Relaxed structures: BaBi2O4

Hydrostatic pressure was applied to BaBi2O4. The atoms and the lattice relaxed at each pressure.

BaBi2O4 (C2/m), relaxed in r2SCAN+D3(BJ)-ATM:
{"group": "C2/m", "cell": {"a": 19.714, "b": 4.431, "c": 6.206, "beta": 92.42}, "sites": [["Ba", "4i", 0.2344, 0, 0.2644], ["Bi", "4i", 0.0726, 0.5, 0.266], ["Bi", "4i", 0.0979, 0, 0.8254], ["O", "4i", 0.0853, 0, 0.1682], ["O", "4i", 0.095, 0.5, 0.9324], ["O", "4i", 0.1665, 0.5, 0.4139], ["O", "4i", 0.2004, 0, 0.8478]]}

BaBi2O4 (C2/m), relaxed in HSE06+D3(BJ):
{"group": "C2/m", "cell": {"a": 19.371, "b": 4.385, "c": 6.013, "beta": 91.51}, "sites": [["Ba", "4i", 0.232, 0, 0.2674], ["Bi", "4i", 0.0688, 0.5, 0.2688], ["Bi", "4i", 0.0972, 0, 0.8162], ["O", "4i", 0.082, 0, 0.1677], ["O", "4i", 0.0925, 0.5, 0.9274], ["O", "4i", 0.1633, 0.5, 0.4192], ["O", "4i", 0.2007, 0, 0.8423]]}

BaBi2O4 (C2/m), at 1.5 GPa, relaxed in r2SCAN+D3(BJ):
{"group": "C2/m", "cell": {"a": 19.368, "b": 4.405, "c": 5.949, "beta": 91.05}, "sites": [["Ba", "4i", 0.23, 0, 0.2694], ["Bi", "4i", 0.0673, 0.5, 0.2648], ["Bi", "4i", 0.0989, 0, 0.8051], ["O", "4i", 0.0819, 0, 0.1638], ["O", "4i", 0.0959, 0.5, 0.9215], ["O", "4i", 0.1606, 0.5, 0.4274], ["O", "4i", 0.2029, 0, 0.8342]]}

BaBi2O4 (C2/m), at 1.5 GPa, relaxed in rVV10:
{"group": "C2/m", "cell": {"a": 19.369, "b": 4.483, "c": 6.041, "beta": 91.0}, "sites": [["Ba", "4i", 0.2304, 0, 0.2686], ["Bi", "4i", 0.0658, 0.5, 0.2691], ["Bi", "4i", 0.0974, 0, 0.8053], ["O", "4i", 0.0795, 0, 0.1676], ["O", "4i", 0.0906, 0.5, 0.9189], ["O", "4i", 0.1617, 0.5, 0.4293], ["O", "4i", 0.2033, 0, 0.8383]]}

BaBi2O4 (C2/m), at 1.5 GPa, relaxed in r2SCAN+D3(BJ)-ATM:
{"group": "C2/m", "cell": {"a": 19.41, "b": 4.409, "c": 5.97, "beta": 91.13}, "sites": [["Ba", "4i", 0.2304, 0, 0.2691], ["Bi", "4i", 0.0678, 0.5, 0.2648], ["Bi", "4i", 0.0989, 0, 0.8068], ["O", "4i", 0.0822, 0, 0.1641], ["O", "4i", 0.0959, 0.5, 0.9223], ["O", "4i", 0.161, 0.5, 0.4263], ["O", "4i", 0.2027, 0, 0.8354]]}

BaBi2O4 (C2/m), at 1.5 GPa, relaxed in HSE06+D3(BJ):
{"group": "C2/m", "cell": {"a": 19.134, "b": 4.362, "c": 5.864, "beta": 90.93}, "sites": [["Ba", "4i", 0.2295, 0, 0.27], ["Bi", "4i", 0.0658, 0.5, 0.2674], ["Bi", "4i", 0.0976, 0, 0.8031], ["O", "4i", 0.0802, 0, 0.1642], ["O", "4i", 0.0932, 0.5, 0.9205], ["O", "4i", 0.1601, 0.5, 0.4272], ["O", "4i", 0.2021, 0, 0.8338]]}

BaBi2O4 (C2/m), at 3 GPa, relaxed in r2SCAN+D3(BJ):
{"group": "C2/m", "cell": {"a": 19.138, "b": 4.383, "c": 5.856, "beta": 90.78}, "sites": [["Ba", "4i", 0.2285, 0, 0.2706], ["Bi", "4i", 0.065, 0.5, 0.264], ["Bi", "4i", 0.0988, 0, 0.7967], ["O", "4i", 0.0802, 0, 0.1617], ["O", "4i", 0.0966, 0.5, 0.9184], ["O", "4i", 0.1584, 0.5, 0.4338], ["O", "4i", 0.2038, 0, 0.8289]]}

BaBi2O4 (C2/m), at 3 GPa, relaxed in rVV10:
{"group": "C2/m", "cell": {"a": 19.162, "b": 4.46, "c": 5.946, "beta": 90.64}, "sites": [["Ba", "4i", 0.2288, 0, 0.2701], ["Bi", "4i", 0.0637, 0.5, 0.2688], ["Bi", "4i", 0.0976, 0, 0.7972], ["O", "4i", 0.0782, 0, 0.1662], ["O", "4i", 0.0913, 0.5, 0.9158], ["O", "4i", 0.1596, 0.5, 0.4361], ["O", "4i", 0.2043, 0, 0.8334]]}

BaBi2O4 (C2/m), at 3 GPa, relaxed in r2SCAN+D3(BJ)-ATM:
{"group": "C2/m", "cell": {"a": 19.177, "b": 4.387, "c": 5.871, "beta": 90.82}, "sites": [["Ba", "4i", 0.2288, 0, 0.2705], ["Bi", "4i", 0.0654, 0.5, 0.2641], ["Bi", "4i", 0.0988, 0, 0.7979], ["O", "4i", 0.0805, 0, 0.162], ["O", "4i", 0.0965, 0.5, 0.9188], ["O", "4i", 0.1587, 0.5, 0.4328], ["O", "4i", 0.2036, 0, 0.8297]]}

BaBi2O4 (C2/m), at 3 GPa, relaxed in HSE06+D3(BJ):
{"group": "C2/m", "cell": {"a": 18.933, "b": 4.34, "c": 5.781, "beta": 90.75}, "sites": [["Ba", "4i", 0.2282, 0, 0.2711], ["Bi", "4i", 0.0639, 0.5, 0.2665], ["Bi", "4i", 0.0976, 0, 0.7951], ["O", "4i", 0.0789, 0, 0.162], ["O", "4i", 0.094, 0.5, 0.9174], ["O", "4i", 0.1582, 0.5, 0.4331], ["O", "4i", 0.2029, 0, 0.8289]]}

BaBi2O4 (C2/m), at 4.5 GPa, relaxed in r2SCAN+D3(BJ):
{"group": "C2/m", "cell": {"a": 18.94, "b": 4.362, "c": 5.794, "beta": 90.7}, "sites": [["Ba", "4i", 0.2275, 0, 0.2711], ["Bi", "4i", 0.0633, 0.5, 0.2632], ["Bi", "4i", 0.0987, 0, 0.7907], ["O", "4i", 0.0789, 0, 0.1602], ["O", "4i", 0.0977, 0.5, 0.9172], ["O", "4i", 0.1567, 0.5, 0.4394], ["O", "4i", 0.2046, 0, 0.8251]]}

BaBi2O4 (C2/m), at 4.5 GPa, relaxed in rVV10:
{"group": "C2/m", "cell": {"a": 18.978, "b": 4.439, "c": 5.882, "beta": 90.49}, "sites": [["Ba", "4i", 0.2278, 0, 0.2708], ["Bi", "4i", 0.0622, 0.5, 0.2683], ["Bi", "4i", 0.0976, 0, 0.7911], ["O", "4i", 0.0771, 0, 0.1649], ["O", "4i", 0.0923, 0.5, 0.9143], ["O", "4i", 0.1581, 0.5, 0.4415], ["O", "4i", 0.2052, 0, 0.83]]}

BaBi2O4 (C2/m), at 4.5 GPa, relaxed in r2SCAN+D3(BJ)-ATM:
{"group": "C2/m", "cell": {"a": 18.977, "b": 4.366, "c": 5.805, "beta": 90.72}, "sites": [["Ba", "4i", 0.2277, 0, 0.2711], ["Bi", "4i", 0.0636, 0.5, 0.2633], ["Bi", "4i", 0.0987, 0, 0.7917], ["O", "4i", 0.0792, 0, 0.1604], ["O", "4i", 0.0975, 0.5, 0.9174], ["O", "4i", 0.157, 0.5, 0.4384], ["O", "4i", 0.2044, 0, 0.8258]]}

BaBi2O4 (C2/m), at 4.5 GPa, relaxed in HSE06+D3(BJ):
{"group": "C2/m", "cell": {"a": 18.753, "b": 4.319, "c": 5.724, "beta": 90.7}, "sites": [["Ba", "4i", 0.2272, 0, 0.2716], ["Bi", "4i", 0.0624, 0.5, 0.2655], ["Bi", "4i", 0.0976, 0, 0.7893], ["O", "4i", 0.0779, 0, 0.1602], ["O", "4i", 0.0952, 0.5, 0.9161], ["O", "4i", 0.1568, 0.5, 0.4384], ["O", "4i", 0.2038, 0, 0.8253]]}

BaBi2O4 (C2/m), at 6 GPa, relaxed in r2SCAN+D3(BJ):
{"group": "C2/m", "cell": {"a": 18.76, "b": 4.341, "c": 5.748, "beta": 90.7}, "sites": [["Ba", "4i", 0.2266, 0, 0.2713], ["Bi", "4i", 0.0618, 0.5, 0.2622], ["Bi", "4i", 0.0987, 0, 0.786], ["O", "4i", 0.0779, 0, 0.159], ["O", "4i", 0.0993, 0.5, 0.9174], ["O", "4i", 0.1552, 0.5, 0.4447], ["O", "4i", 0.2054, 0, 0.8221]]}

BaBi2O4 (C2/m), at 6 GPa, relaxed in rVV10:
{"group": "C2/m", "cell": {"a": 18.807, "b": 4.419, "c": 5.834, "beta": 90.43}, "sites": [["Ba", "4i", 0.2269, 0, 0.271], ["Bi", "4i", 0.0609, 0.5, 0.2676], ["Bi", "4i", 0.0977, 0, 0.7865], ["O", "4i", 0.0762, 0, 0.1639], ["O", "4i", 0.0937, 0.5, 0.9139], ["O", "4i", 0.1568, 0.5, 0.4464], ["O", "4i", 0.206, 0, 0.8273]]}

BaBi2O4 (C2/m), at 6 GPa, relaxed in r2SCAN+D3(BJ)-ATM:
{"group": "C2/m", "cell": {"a": 18.797, "b": 4.345, "c": 5.757, "beta": 90.7}, "sites": [["Ba", "4i", 0.2268, 0, 0.2712], ["Bi", "4i", 0.0621, 0.5, 0.2624], ["Bi", "4i", 0.0987, 0, 0.7869], ["O", "4i", 0.0781, 0, 0.1592], ["O", "4i", 0.099, 0.5, 0.9173], ["O", "4i", 0.1555, 0.5, 0.4436], ["O", "4i", 0.2052, 0, 0.8227]]}

BaBi2O4 (C2/m), at 6 GPa, relaxed in HSE06+D3(BJ):
{"group": "C2/m", "cell": {"a": 18.587, "b": 4.299, "c": 5.681, "beta": 90.73}, "sites": [["Ba", "4i", 0.2264, 0, 0.2717], ["Bi", "4i", 0.0611, 0.5, 0.2644], ["Bi", "4i", 0.0977, 0, 0.7846], ["O", "4i", 0.0771, 0, 0.1588], ["O", "4i", 0.0968, 0.5, 0.9161], ["O", "4i", 0.1554, 0.5, 0.4435], ["O", "4i", 0.2046, 0, 0.8225]]}
